Relaxed structures from a DFT study of an adatom of Pd on free-standing monolayer PdSe2 (pentagonal)

They can include metastable forms and reference structures, such as a clean host or a free molecule. Learned potentials proposed many of the starting structures, and made any amorphous part.

A slab (Pd25Se48, net moment 2 μB), relaxed in HSE06:
73
Lattice="17.0428 11.6918 0 -17.0428 11.6918 0 0 0 17" pbc="T T F"
Se -1.699 1.694 6.674
Se -2.952 4.437 7.341
Se -1.269 7.287 7.544
Se -6.97 7.284 7.647
Se 2.794 4.243 7.73
Se 4.411 7.207 7.739
Se 2.836 10.137 7.723
Se 8.542 10.145 7.737
Se -2.858 10.211 7.676
Se 10.114 13.08 7.65
Se 8.466 16.016 7.668
Se 10.133 7.261 7.787
Se -8.559 10.181 7.766
Se -6.947 13.115 7.772
Se -1.234 13.113 7.76
Se 4.434 13.071 7.757
Se -8.531 16.01 7.774
Se 2.837 15.986 7.825
Se -2.805 16.063 7.837
Se 14.433 10.211 7.904
Se -12.681 13.025 7.86
Se 4.432 18.916 7.909
Pd -0.759 3.605 8.004
Se -1.151 19.01 8.03
Se -14.234 10.07 8.093
Pd 13.602 12.464 8.229
Pd -3.488 6.604 8.278
Pd 10.717 15.344 8.301
Pd 2.164 6.494 8.398
Pd -6.317 9.498 8.429
Pd -0.641 9.474 8.388
Pd 7.913 12.379 8.443
Pd -0.625 0.7 8.504
Pd 5.008 3.587 8.522
Pd -9.146 6.547 8.472
Pd 7.897 6.548 8.497
Pd 5.053 9.445 8.467
Pd 10.786 9.507 8.47
Pd -9.162 12.407 8.526
Pd -3.464 12.425 8.467
Pd 2.216 12.361 8.494
Pd -6.302 15.342 8.513
Pd 5.068 15.29 8.522
Pd -0.608 15.314 8.578
Pd -3.413 18.294 8.591
Pd -11.966 9.442 8.661
Pd 2.24 18.182 8.685
Pd -14.852 12.323 8.763
Se -4.061 3.028 8.886
Se -0.1 5.78 8.956
Se -5.685 5.874 9.045
Pd -0.488 21.181 8.989
Se 1.36 2.884 9.095
Se 1.554 8.728 9.14
Se -4.088 8.802 9.129
Se 11.429 11.765 9.127
Se 5.661 5.834 9.206
Se 7.28 8.779 9.215
Se -5.682 11.714 9.202
Se -0.015 11.677 9.202
Se 5.696 11.676 9.196
Se -9.789 14.638 9.248
Se -4.083 14.646 9.248
Se 7.309 14.61 9.188
Se -9.713 8.768 9.281
Se -11.359 11.701 9.324
Se 1.612 14.576 9.282
Se 5.722 17.503 9.3
Se -5.659 17.576 9.25
Se -4.044 20.543 9.267
Se 0.025 17.497 9.429
Se 1.709 20.344 9.637
Se -16.584 11.393 10.326

A slab (Pd25Se48, charge +2), relaxed in HSE06:
73
Lattice="17.0428 11.6918 0 -17.0428 11.6918 0 0 0 17" pbc="T T F"
Se -14.255 10.155 7.292
Se -12.635 13.16 7.41
Se 4.467 18.756 7.384
Se -1.305 1.423 7.489
Se 2.863 4.372 7.496
Se -6.869 7.242 7.501
Se 8.537 15.97 7.508
Se -2.859 4.34 7.551
Se -1.251 7.277 7.599
Se 4.446 7.265 7.635
Se -8.466 10.246 7.556
Se 10.129 13.048 7.599
Se 4.425 13.054 7.648
Se 8.525 10.124 7.698
Se 14.171 10.123 7.715
Se -2.849 10.202 7.704
Se 2.828 10.17 7.676
Se 2.778 15.962 7.677
Se 10.118 7.224 7.8
Se -6.947 13.099 7.842
Se -1.251 13.107 7.82
Se -8.52 15.995 7.791
Se -2.86 15.999 7.84
Se -1.238 18.937 7.79
Pd -11.953 9.358 7.852
Pd -14.873 12.436 8.081
Pd -0.629 3.645 8.234
Pd -9.106 6.53 8.177
Pd 5.05 3.64 8.308
Pd -3.467 6.558 8.328
Pd 2.21 6.563 8.322
Pd 13.57 12.396 8.348
Pd 5.05 15.299 8.324
Pd 10.744 15.304 8.285
Pd -6.299 9.462 8.35
Pd -0.628 9.481 8.422
Pd 5.054 9.481 8.418
Pd 7.903 12.38 8.358
Pd 2.269 18.229 8.367
Pd -0.63 21.213 8.444
Pd 7.878 6.539 8.489
Pd 10.741 9.47 8.488
Pd -9.178 12.395 8.504
Pd -3.478 12.404 8.532
Pd 2.213 12.389 8.453
Pd -6.318 15.314 8.594
Pd -0.62 15.33 8.558
Pd -3.459 18.241 8.558
Se -9.802 8.758 8.816
Se -11.544 11.584 8.801
Se 1.614 2.951 8.922
Se 1.662 20.535 8.908
Se -0.026 0.122 8.985
Se -4.08 2.951 9.038
Se -5.699 5.854 9.022
Se -0.018 5.858 9.038
Se 7.291 14.632 9.023
Se 5.731 17.54 8.955
Se 5.622 5.855 9.136
Se -4.093 8.766 9.123
Se 1.596 8.767 9.135
Se 5.687 11.716 9.143
Se 11.355 11.732 9.14
Se 7.263 8.785 9.195
Se -5.695 11.65 9.234
Se 0.009 11.685 9.24
Se -9.823 14.635 9.229
Se 1.613 14.615 9.235
Se 0.065 17.581 9.236
Se -4.089 14.623 9.327
Se -5.684 17.555 9.287
Se -4.084 20.49 9.263
Pd -13.616 10.448 9.708

A slab (Pd25Se48, charge -1, net moment 1 μB), relaxed in r2SCAN+rVV10:
73
Lattice="16.9274 11.692 0 -16.9274 11.692 0 0 0 18" pbc="T T F"
Se -1.637 1.654 7.087
Se -2.979 4.476 7.623
Se -1.241 7.316 7.923
Se -6.951 7.307 8.071
Se -2.849 10.243 8.116
Se 10.037 13.078 8.081
Se 8.353 16.027 8.123
Se 2.743 4.212 8.216
Se 4.375 7.201 8.213
Se 2.801 10.145 8.224
Se 8.479 10.15 8.201
Se -8.47 16.015 8.247
Pd -0.804 3.64 8.308
Se 10.085 7.272 8.251
Se -8.533 10.187 8.269
Se -6.892 13.129 8.257
Se -1.2 13.132 8.293
Se 4.403 13.082 8.309
Se 14.538 10.328 8.41
Se -12.604 13 8.356
Se -2.752 16.082 8.389
Se 2.803 15.991 8.451
Se 4.4 18.911 8.547
Pd -3.47 6.622 8.633
Pd 13.477 12.505 8.615
Se -1.081 19.016 8.638
Pd 10.623 15.357 8.702
Se -14.151 10.028 8.752
Pd 2.128 6.474 8.869
Pd -6.28 9.504 8.893
Pd -0.647 9.477 8.854
Pd 10.736 9.524 8.924
Pd 7.857 12.377 8.936
Pd -0.648 0.582 8.962
Pd 4.956 3.57 9.025
Pd -9.084 6.549 8.998
Pd 7.847 6.547 8.978
Pd 5.013 9.435 8.971
Pd -9.098 12.412 9.046
Pd -3.437 12.435 8.976
Pd -6.249 15.353 9.02
Pd 2.197 12.35 9.065
Pd 5.04 15.283 9.118
Pd -3.362 18.314 9.125
Se -4.026 3.068 9.248
Pd -0.587 15.306 9.193
Pd -11.867 9.435 9.285
Pd -14.739 12.292 9.348
Se -0.153 5.764 9.379
Pd 2.233 18.165 9.385
Se 1.216 2.814 9.537
Se -5.644 5.874 9.451
Se 1.524 8.696 9.637
Se -4.049 8.789 9.576
Se 11.36 11.781 9.603
Se 5.611 5.82 9.707
Se 7.242 8.769 9.718
Se -5.65 11.705 9.712
Se 5.661 11.653 9.744
Se 7.298 14.6 9.725
Se -3.971 20.587 9.726
Pd -0.425 21.128 9.7
Se -0.036 11.649 9.761
Se -9.719 14.642 9.763
Se -4.047 14.646 9.8
Se -5.617 17.595 9.765
Se -9.599 8.765 9.868
Se -11.285 11.716 9.891
Se 1.616 14.543 9.93
Se 5.712 17.484 9.929
Se 0.005 17.473 10.109
Se 1.753 20.313 10.397
Se -16.509 11.45 10.913

A slab (Pd25Se48, charge -1, net moment 1 μB), relaxed in r2SCAN+rVV10:
73
Lattice="16.9274 11.692 0 -16.9274 11.692 0 0 0 18" pbc="T T F"
Se -2.9 4.383 7.448
Se -1.294 1.406 7.511
Se -1.218 7.299 7.581
Se -6.925 7.275 7.703
Se -2.851 10.231 7.662
Se -8.534 10.195 7.845
Se 2.844 10.153 7.822
Se -1.224 13.144 7.815
Se 8.419 16 7.811
Se -6.916 13.138 7.886
Se 4.442 13.084 7.892
Se 10.082 13.054 7.907
Se 2.814 16.002 7.947
Se 4.42 7.212 7.959
Se 8.487 10.145 8.007
Se -8.499 16.029 8.016
Se -2.805 16.084 8.021
Se 2.756 4.263 8.058
Se 10.073 7.264 8.071
Se -12.673 13.073 8.099
Se 4.385 18.938 8.05
Pd -0.691 3.7 8.238
Pd -3.449 6.593 8.3
Se -14.197 10.092 8.342
Se 14.332 10.179 8.306
Se -1.154 18.99 8.275
Pd -0.645 9.502 8.424
Pd -6.282 9.492 8.481
Pd -3.444 12.42 8.536
Pd 10.666 15.338 8.491
Pd -9.081 6.545 8.59
Pd 2.166 6.546 8.61
Pd 2.213 12.372 8.594
Pd 13.528 12.442 8.621
Pd 5.025 9.458 8.682
Pd -9.116 12.405 8.676
Pd 7.864 12.387 8.688
Pd -6.269 15.331 8.724
Pd -0.604 15.307 8.729
Pd 5.039 15.304 8.674
Pd 4.963 3.604 8.817
Pd 7.838 6.553 8.788
Pd -11.906 9.452 8.832
Pd 10.709 9.498 8.803
Pd 2.227 18.17 8.886
Pd -3.409 18.268 8.882
Se -3.984 3.049 9.123
Se -5.624 5.891 9.147
Se -0.107 5.877 9.149
Pd -14.783 12.306 9.1
Se -4.04 8.793 9.15
Se 1.528 8.785 9.271
Se -5.649 11.688 9.296
Se -0.03 11.686 9.28
Pd -0.498 21.098 9.335
Se -9.637 8.767 9.409
Se 5.635 11.697 9.425
Se -4.047 14.602 9.427
Se 1.617 14.564 9.426
Se 7.271 14.628 9.395
Se 5.605 5.844 9.511
Se 7.22 8.785 9.515
Se -11.304 11.704 9.518
Se 11.335 11.761 9.487
Se -9.718 14.605 9.505
Se 5.68 17.517 9.462
Se 1.219 2.854 9.577
Se -5.645 17.536 9.555
Se -4.037 20.498 9.649
Se 0.022 17.451 9.666
Pd -0.93 1.553 9.916
Se 1.725 20.295 9.921
Se 0.356 23.053 10.552

A slab (Pd25Se48, charge -1, net moment 1 μB), relaxed in HSE06:
73
Lattice="17.0428 11.6918 0 -17.0428 11.6918 0 0 0 17" pbc="T T F"
Se -2.904 4.358 7.04
Se -1.238 7.279 7.128
Se -1.324 1.4 7.165
Se -6.97 7.26 7.217
Se -2.86 10.213 7.181
Se 2.865 10.144 7.321
Se -8.571 10.18 7.327
Se -1.243 13.13 7.305
Se 8.485 15.99 7.312
Se 4.439 7.201 7.45
Se 10.131 13.044 7.426
Se -6.961 13.126 7.359
Se 4.458 13.072 7.382
Se 2.844 15.994 7.416
Se 10.127 7.255 7.543
Se 8.544 10.139 7.496
Se -12.726 13.067 7.542
Se -8.544 16.02 7.485
Se -2.819 16.077 7.493
Se 4.414 18.93 7.525
Se 2.778 4.249 7.568
Se -1.191 18.996 7.741
Pd -0.697 3.689 7.805
Pd -3.474 6.582 7.83
Se -14.261 10.087 7.788
Se 14.408 10.188 7.815
Pd -0.648 9.495 7.922
Pd -6.321 9.486 7.963
Pd -3.467 12.415 8.008
Pd 10.728 15.33 7.999
Pd -9.142 6.539 8.063
Pd 2.185 6.539 8.103
Pd -9.165 12.398 8.127
Pd 2.224 12.37 8.062
Pd 5.069 15.298 8.136
Pd 7.891 6.546 8.244
Pd 5.055 9.45 8.151
Pd 7.904 12.38 8.163
Pd 13.58 12.439 8.158
Pd -6.31 15.326 8.173
Pd -0.611 15.308 8.177
Pd 5.009 3.596 8.271
Pd -11.976 9.448 8.28
Pd 10.766 9.487 8.276
Pd 2.242 18.172 8.321
Pd -3.441 18.266 8.337
Pd -14.848 12.304 8.533
Se -5.663 5.884 8.634
Se -4.082 8.795 8.633
Se -4.051 3.039 8.654
Se -0.081 5.881 8.655
Se 1.536 8.784 8.735
Se -5.679 11.692 8.741
Se -0.02 11.69 8.735
Se 7.299 14.626 8.847
Pd -0.499 21.103 8.776
Se -9.71 8.766 8.851
Se -11.362 11.706 8.938
Se 5.672 11.691 8.875
Se -9.781 14.602 8.931
Se -4.083 14.607 8.86
Se 1.614 14.573 8.855
Se 5.723 17.515 8.898
Se 1.293 2.862 9
Se 5.658 5.84 8.956
Se 7.257 8.778 8.957
Se 11.377 11.744 8.974
Se -5.681 17.533 8.985
Se 0.029 17.463 9.074
Se -4.083 20.491 9.099
Se 1.726 20.308 9.323
Pd -0.975 1.545 9.573
Se 0.426 23.051 9.96

A slab (Pd25Se48, charge -2), relaxed in r2SCAN+rVV10:
73
Lattice="16.9274 11.692 0 -16.9274 11.692 0 0 0 18" pbc="T T F"
Se -1.715 1.522 7.072
Se -2.978 4.425 7.521
Se -1.246 7.308 7.71
Se -2.864 10.251 7.895
Se -6.962 7.292 8.008
Se 2.825 10.155 8.094
Se 10.045 13.055 8.145
Se -1.2 13.154 8.098
Se 8.355 16.015 8.111
Pd -0.787 3.634 8.243
Se 4.411 7.2 8.166
Se -8.554 10.185 8.209
Se 8.473 10.156 8.239
Se -6.916 13.14 8.158
Se 4.426 13.093 8.249
Se 2.755 4.195 8.273
Se 10.072 7.282 8.262
Se -8.489 16.023 8.254
Se -2.762 16.103 8.266
Se -12.623 13.027 8.414
Se 2.818 16.009 8.376
Pd -3.467 6.607 8.474
Se 14.467 10.287 8.455
Se 4.397 18.926 8.536
Pd -0.661 9.483 8.628
Se -1.097 19.037 8.574
Pd 13.453 12.484 8.676
Pd 10.628 15.349 8.687
Pd 2.148 6.488 8.753
Pd -6.282 9.504 8.773
Se -14.141 10.032 8.751
Pd -3.431 12.439 8.785
Pd 5.004 9.441 8.931
Pd 2.198 12.357 8.923
Pd -9.082 6.545 8.968
Pd 7.841 6.552 8.998
Pd 10.72 9.519 8.981
Pd -9.093 12.408 9.012
Pd 7.846 12.381 8.965
Pd -6.25 15.349 8.952
Pd -0.595 15.312 9.045
Pd -0.595 0.952 9.122
Pd 4.972 3.584 9.073
Pd 5.039 15.291 9.081
Pd -3.374 18.305 9.076
Se -4.009 3.072 9.21
Se -0.132 5.774 9.183
Pd -11.858 9.434 9.287
Pd 2.224 18.167 9.338
Se -5.611 5.878 9.371
Se -4.03 8.802 9.389
Pd -14.709 12.279 9.401
Se 1.491 8.711 9.462
Se 1.052 2.715 9.626
Se -0.05 11.646 9.551
Se -5.627 11.703 9.56
Se 5.603 5.838 9.718
Se 7.214 8.772 9.733
Se 5.631 11.663 9.73
Se 11.347 11.771 9.702
Se -4.03 14.629 9.661
Se 7.288 14.609 9.725
Se -5.614 17.572 9.731
Pd -0.436 21.143 9.68
Se -9.579 8.764 9.836
Se 1.596 14.537 9.8
Se -9.698 14.629 9.783
Se -3.991 20.557 9.763
Se -11.263 11.714 9.898
Se 5.712 17.487 9.905
Se -0.013 17.462 10.011
Se 1.731 20.306 10.364
Se 0.36 23.118 10.928

A slab (Pd25Se48, charge -2, net moment 2 μB), relaxed in r2SCAN+rVV10:
73
Lattice="16.9274 11.692 0 -16.9274 11.692 0 0 0 18" pbc="T T F"
Se -1.596 1.604 7.006
Se -3.013 4.495 7.514
Se -1.244 7.329 7.84
Se 10.02 13.087 8.045
Se -6.978 7.32 8.069
Se -2.859 10.267 8.099
Se 8.324 16.04 8.122
Pd -0.827 3.652 8.206
Se 2.736 4.185 8.248
Se 4.38 7.196 8.204
Se 2.808 10.149 8.212
Se 8.479 10.152 8.19
Se 10.084 7.264 8.289
Se -8.554 10.19 8.327
Se -6.906 13.139 8.298
Se 4.405 13.095 8.339
Se -1.199 13.154 8.309
Se -8.479 16.011 8.307
Pd -3.485 6.632 8.546
Se 14.558 10.335 8.517
Se -12.611 12.993 8.477
Se 2.81 16.01 8.533
Se -2.75 16.107 8.457
Pd 13.499 12.523 8.572
Pd 10.609 15.369 8.656
Se 4.402 18.911 8.664
Se -1.079 19.033 8.744
Pd 2.124 6.467 8.83
Pd -0.656 9.479 8.804
Pd -6.287 9.509 8.899
Pd 10.731 9.531 8.927
Se -14.138 10.007 8.885
Pd 7.856 12.38 8.93
Pd -0.616 0.75 9.011
Pd 7.842 6.548 9.01
Pd -9.085 6.551 9.042
Pd 5.012 9.433 8.966
Pd -3.438 12.45 8.988
Pd 4.95 3.571 9.097
Pd 2.196 12.345 9.073
Pd -9.098 12.415 9.115
Pd -6.254 15.358 9.072
Se -4.025 3.092 9.155
Pd -0.587 15.315 9.248
Pd 5.047 15.283 9.176
Pd -3.368 18.326 9.201
Se -0.162 5.759 9.285
Se -5.636 5.878 9.406
Pd -11.85 9.425 9.405
Se 1.111 2.751 9.525
Se -4.048 8.785 9.538
Se 11.372 11.799 9.545
Pd -14.732 12.268 9.456
Pd 2.244 18.164 9.512
Se 1.508 8.683 9.589
Se 5.6 5.836 9.732
Se 7.24 8.777 9.718
Se -0.043 11.638 9.748
Se -5.646 11.702 9.724
Se 7.315 14.597 9.742
Se 5.667 11.647 9.754
Se -9.725 14.645 9.837
Se -4.052 14.65 9.841
Se -5.625 17.599 9.823
Se -3.984 20.607 9.784
Pd -0.419 21.147 9.818
Se -9.567 8.758 9.956
Se -11.266 11.714 9.995
Se 1.612 14.527 9.965
Se 5.735 17.471 10.012
Se -0.002 17.47 10.201
Se 1.763 20.308 10.528
Se -16.585 11.512 10.994

A slab (Pd25Se48, charge +1, net moment 1 μB), relaxed in HSE06:
73
Lattice="17.0428 11.6918 0 -17.0428 11.6918 0 0 0 17" pbc="T T F"
Se -1.195 1.369 7.225
Se 14.194 10.036 7.326
Se 2.894 4.327 7.412
Se -2.838 4.353 7.364
Se -1.264 7.271 7.408
Se 10.11 7.209 7.452
Se 4.463 7.251 7.469
Se -2.852 10.172 7.527
Se 2.856 10.188 7.513
Se 8.487 10.164 7.472
Se 10.079 13.136 7.524
Se -8.527 15.977 7.516
Se -2.828 15.979 7.541
Se -12.588 13.047 7.599
Se -6.93 13.053 7.584
Se -1.232 13.085 7.56
Se 4.451 13.108 7.621
Se -1.196 18.896 7.561
Se -6.93 7.219 7.68
Se -8.526 10.139 7.67
Se -14.205 10.151 7.677
Se 2.856 16.02 7.699
Se 8.544 16.007 7.737
Se 4.453 18.916 7.727
Pd 13.568 12.311 7.901
Pd -0.592 3.644 8.013
Pd 2.231 6.553 8.148
Pd 10.723 9.452 8.142
Pd -3.451 6.547 8.225
Pd 7.9 6.533 8.22
Pd -0.618 9.471 8.217
Pd -3.452 18.221 8.23
Pd 5.07 3.619 8.253
Pd 5.067 9.47 8.254
Pd -14.822 12.42 8.323
Pd -3.457 12.394 8.298
Pd 2.225 12.394 8.32
Pd 7.9 12.381 8.306
Pd -6.303 15.301 8.266
Pd -0.617 15.307 8.332
Pd -0.658 21.15 8.279
Pd -11.985 9.465 8.44
Pd -6.288 9.457 8.369
Pd -9.144 12.386 8.363
Pd 5.075 15.317 8.43
Pd 10.776 15.311 8.396
Pd 2.215 18.243 8.436
Pd -9.133 6.54 8.473
Se -3.938 2.838 8.832
Se -0.007 5.852 8.829
Se 11.411 11.673 8.821
Se -0.063 0.067 8.893
Se 1.601 3.004 8.887
Se 1.606 8.765 8.936
Se -5.683 17.548 8.948
Se -4.1 20.466 8.887
Se 5.678 5.861 8.96
Se -4.039 8.77 9.026
Se 7.293 8.767 8.966
Se -0.002 11.68 9.018
Se -9.759 14.641 9.038
Se -4.084 14.627 9.028
Se -5.625 5.855 9.115
Se -11.363 11.715 9.131
Se -5.667 11.701 9.067
Se 5.686 11.679 9.055
Se 1.587 14.604 9.115
Se -0.021 17.537 9.107
Se 1.543 20.486 9.131
Se -9.76 8.783 9.174
Se 7.29 14.58 9.155
Se 5.687 17.539 9.211
Pd -1.768 1.718 9.775

A slab (Pd25Se48), relaxed in HSE06:
73
Lattice="17.0428 11.6918 0 -17.0428 11.6918 0 0 0 17" pbc="T T F"
Se 2.854 4.349 7.225
Se -12.586 13.115 7.219
Se -2.849 4.313 7.295
Se -6.913 7.243 7.313
Se -1.25 7.256 7.271
Se 4.46 7.267 7.279
Se -8.5 10.181 7.339
Se -2.847 10.18 7.344
Se 2.846 10.189 7.311
Se 10.132 13.081 7.348
Se 8.521 16.007 7.332
Se -1.233 1.376 7.359
Se 10.142 7.242 7.395
Se -14.24 10.137 7.438
Se 14.251 10.141 7.441
Se 8.539 10.167 7.352
Se -6.913 13.094 7.394
Se -1.245 13.096 7.403
Se 4.431 13.117 7.379
Se -8.503 16.017 7.363
Se -2.838 16.015 7.492
Se 2.804 16.048 7.508
Se 4.352 18.91 7.486
Se -1.212 18.91 7.609
Pd -0.618 3.639 8.011
Pd 5.063 3.644 7.998
Pd -3.457 6.548 8.036
Pd 2.232 6.569 7.983
Pd -11.951 9.469 8.012
Pd -0.621 9.474 8.046
Pd -14.805 12.45 7.952
Pd -9.131 6.551 8.064
Pd 7.904 6.558 8.083
Pd -6.291 9.47 8.075
Pd 5.064 9.489 8.05
Pd 10.751 9.479 8.125
Pd -9.139 12.408 8.095
Pd -3.465 12.394 8.134
Pd 2.22 12.396 8.113
Pd 7.907 12.399 8.082
Pd 13.597 12.389 8.115
Pd 5.054 15.334 8.148
Pd 10.746 15.319 8.065
Pd -6.303 15.32 8.153
Pd -0.629 15.294 8.231
Pd -3.463 18.239 8.239
Pd -0.619 21.151 8.332
Pd 2.18 18.22 8.411
Se 1.617 2.98 8.709
Se 0.012 5.871 8.719
Se -11.4 11.712 8.731
Se -4.072 2.945 8.797
Se -5.674 5.861 8.788
Se 5.666 5.872 8.769
Se -9.744 8.784 8.79
Se -4.071 8.77 8.804
Se 1.607 8.781 8.759
Se 7.276 8.789 8.809
Se 0.001 11.682 8.838
Se 5.686 11.71 8.818
Se 11.366 11.716 8.844
Se -9.784 14.64 8.806
Se 7.291 14.631 8.819
Se 0.067 0.056 8.854
Se -5.684 11.688 8.855
Se -4.098 14.609 8.921
Se 1.599 14.592 8.938
Se -5.705 17.553 8.906
Se 5.713 17.558 8.878
Se -4.084 20.492 8.914
Se -0.042 17.479 9.099
Se 1.373 20.294 9.464
Pd -14.051 10.258 9.781

A slab (Pd25Se48), relaxed in HSE06:
73
Lattice="17.0428 11.6918 0 -17.0428 11.6918 0 0 0 17" pbc="T T F"
Se -2.857 4.339 7.213
Se -1.254 7.267 7.215
Se -6.942 7.245 7.338
Se 4.448 7.231 7.303
Se 10.12 7.235 7.343
Se -2.86 10.187 7.264
Se 2.85 10.173 7.27
Se 8.512 10.159 7.321
Se -6.941 13.09 7.342
Se -1.247 13.109 7.304
Se 4.445 13.097 7.337
Se 10.099 13.095 7.336
Se -1.205 1.362 7.445
Se 2.831 4.295 7.362
Se -8.544 10.163 7.373
Se -12.654 13.063 7.435
Se -8.534 16.003 7.351
Se -2.833 16.038 7.379
Se 2.842 16.014 7.391
Se 8.51 16.011 7.374
Se 14.287 10.139 7.499
Se 4.434 18.934 7.473
Se -1.208 18.97 7.511
Se -14.234 10.139 7.6
Pd -0.639 3.675 7.953
Pd -3.465 6.562 7.983
Pd 2.215 6.558 8.014
Pd -0.634 9.488 7.974
Pd 5.056 9.468 8.041
Pd -3.466 12.408 8.04
Pd 2.219 12.392 8.04
Pd 13.549 12.39 8.025
Pd 5.044 3.617 8.116
Pd -9.141 6.547 8.128
Pd 7.895 6.546 8.074
Pd -6.307 9.477 8.061
Pd 10.729 9.471 8.076
Pd -9.153 12.398 8.111
Pd 7.889 12.389 8.073
Pd -6.309 15.319 8.081
Pd -0.621 15.315 8.108
Pd 5.063 15.314 8.119
Pd 10.737 15.327 8.08
Pd -11.982 9.466 8.221
Pd 2.228 18.213 8.22
Pd -3.456 18.253 8.155
Pd -14.823 12.378 8.331
Pd -0.582 21.14 8.417
Se -4.048 2.945 8.729
Se -0.021 5.899 8.706
Se -4.07 8.791 8.75
Se 1.583 8.791 8.717
Se -5.663 5.87 8.785
Se 5.67 5.862 8.804
Se 7.271 8.781 8.798
Se -5.678 11.706 8.794
Se -0.009 11.7 8.752
Se 5.669 11.692 8.803
Se 11.341 11.706 8.798
Se -9.768 14.632 8.842
Se -4.087 14.627 8.814
Se 1.598 14.601 8.829
Se 7.282 14.611 8.842
Se -5.693 17.548 8.827
Se 1.532 2.975 8.858
Se -9.739 8.779 8.882
Se -11.359 11.716 8.901
Se 0.002 17.511 8.935
Se 5.697 17.53 8.9
Se -4.116 20.476 8.89
Se 1.644 20.396 9.091
Se 0.235 23.21 9.472
Pd -1.381 1.484 9.787

A slab (Pd25Se48, charge -1, net moment 1 μB), relaxed in HSE06:
73
Lattice="17.0428 11.6918 0 -17.0428 11.6918 0 0 0 17" pbc="T T F"
Se -1.7 1.663 6.636
Se -2.984 4.463 7.163
Se -1.254 7.303 7.456
Se -7 7.302 7.579
Se -2.856 10.235 7.614
Se 10.094 13.066 7.637
Se 8.423 16.019 7.639
Se 4.403 7.196 7.743
Se 2.835 10.139 7.727
Se -6.942 13.135 7.749
Pd -0.809 3.649 7.841
Se 2.76 4.202 7.766
Se 10.137 7.276 7.795
Se 8.541 10.148 7.756
Se -8.572 10.185 7.759
Se -1.221 13.131 7.766
Se 4.431 13.077 7.807
Se -8.522 16.022 7.773
Se 14.559 10.297 7.946
Se -12.672 13.011 7.854
Se 2.839 15.995 7.916
Se -2.777 16.086 7.876
Se 4.428 18.918 8.036
Pd -3.492 6.619 8.139
Pd 13.547 12.501 8.132
Se -1.122 19.022 8.107
Se -14.214 10.037 8.239
Pd 10.691 15.355 8.209
Pd -0.649 9.48 8.335
Pd 2.149 6.477 8.378
Pd -6.318 9.506 8.369
Pd -3.458 12.437 8.44
Pd -0.618 0.711 8.508
Pd 4.999 3.574 8.528
Pd -9.144 6.55 8.476
Pd 7.898 6.551 8.501
Pd 5.045 9.436 8.477
Pd 10.798 9.527 8.469
Pd -9.148 12.414 8.52
Pd 2.213 12.356 8.524
Pd 7.903 12.379 8.457
Pd -6.291 15.357 8.509
Pd -0.597 15.314 8.633
Pd 5.071 15.288 8.588
Pd -3.396 18.317 8.613
Se -4.076 3.067 8.739
Pd -11.937 9.437 8.758
Pd 2.247 18.173 8.826
Se -0.126 5.774 8.879
Se -5.675 5.878 8.923
Pd -14.791 12.292 8.859
Se -4.086 8.8 9.04
Se 1.235 2.801 9.058
Se 1.529 8.711 9.103
Se 11.425 11.785 9.134
Se 5.658 5.825 9.204
Se 7.274 8.775 9.224
Se -5.675 11.713 9.156
Se -0.024 11.665 9.197
Se 5.694 11.663 9.225
Se -9.786 14.641 9.236
Se -4.078 14.65 9.247
Se 7.325 14.612 9.203
Se -4.007 20.59 9.235
Pd -0.433 21.143 9.153
Se -9.667 8.771 9.317
Se -11.338 11.723 9.342
Se 1.612 14.559 9.345
Se -5.648 17.594 9.251
Se 5.755 17.492 9.375
Se 0.013 17.487 9.518
Se 1.745 20.325 9.815
Se -16.577 11.427 10.364

A slab (Pd25Se48, charge -1, net moment 1 μB), relaxed in HSE06:
73
Lattice="17.0428 11.6918 0 -17.0428 11.6918 0 0 0 17" pbc="T T F"
Se -2.906 4.363 7.036
Se -1.24 7.285 7.129
Se -1.325 1.398 7.169
Se -6.976 7.265 7.221
Se -2.863 10.22 7.19
Se 2.863 10.147 7.338
Se -8.575 10.185 7.34
Se -1.246 13.136 7.325
Se 8.48 15.993 7.318
Se 10.124 13.046 7.431
Se -6.964 13.131 7.381
Se 4.454 13.075 7.4
Se 2.84 15.997 7.434
Se 4.438 7.204 7.47
Se 8.539 10.14 7.51
Se -8.548 16.023 7.509
Se -2.823 16.08 7.516
Se 4.41 18.933 7.535
Se 2.778 4.252 7.578
Se 10.122 7.256 7.565
Se -12.727 13.072 7.553
Pd -0.701 3.691 7.805
Pd -3.476 6.586 7.828
Se -14.265 10.091 7.796
Se 14.404 10.189 7.822
Se -1.197 19 7.759
Pd -0.652 9.498 7.931
Pd -6.325 9.489 7.971
Pd -3.47 12.418 8.026
Pd 10.724 15.334 8
Pd -9.146 6.543 8.07
Pd 2.182 6.541 8.114
Pd -9.17 12.402 8.144
Pd 2.22 12.373 8.08
Pd 5.052 9.454 8.171
Pd 7.9 12.384 8.174
Pd 13.576 12.441 8.157
Pd -6.313 15.329 8.197
Pd -0.615 15.312 8.198
Pd 5.065 15.302 8.15
Pd 5.005 3.6 8.288
Pd 7.886 6.549 8.267
Pd -11.981 9.452 8.289
Pd 10.762 9.491 8.29
Pd 2.238 18.177 8.335
Pd -3.445 18.269 8.358
Pd -14.852 12.309 8.54
Se -4.053 3.042 8.649
Se -5.665 5.887 8.633
Se -4.085 8.797 8.637
Se -0.087 5.884 8.654
Se 1.531 8.786 8.748
Se -5.682 11.693 8.758
Se -0.024 11.692 8.751
Pd -0.503 21.111 8.786
Se -9.714 8.769 8.861
Se 5.67 11.695 8.893
Se -4.086 14.609 8.882
Se 1.611 14.576 8.875
Se 7.297 14.631 8.857
Se 5.72 17.519 8.909
Se 1.286 2.865 9.003
Se 5.653 5.843 8.978
Se 7.255 8.783 8.976
Se -11.368 11.708 8.95
Se 11.375 11.749 8.979
Se -9.786 14.604 8.953
Se -5.685 17.537 9.008
Se 0.026 17.469 9.092
Se -4.086 20.497 9.113
Se 1.722 20.315 9.334
Pd -0.989 1.555 9.582
Se 0.42 23.062 9.964
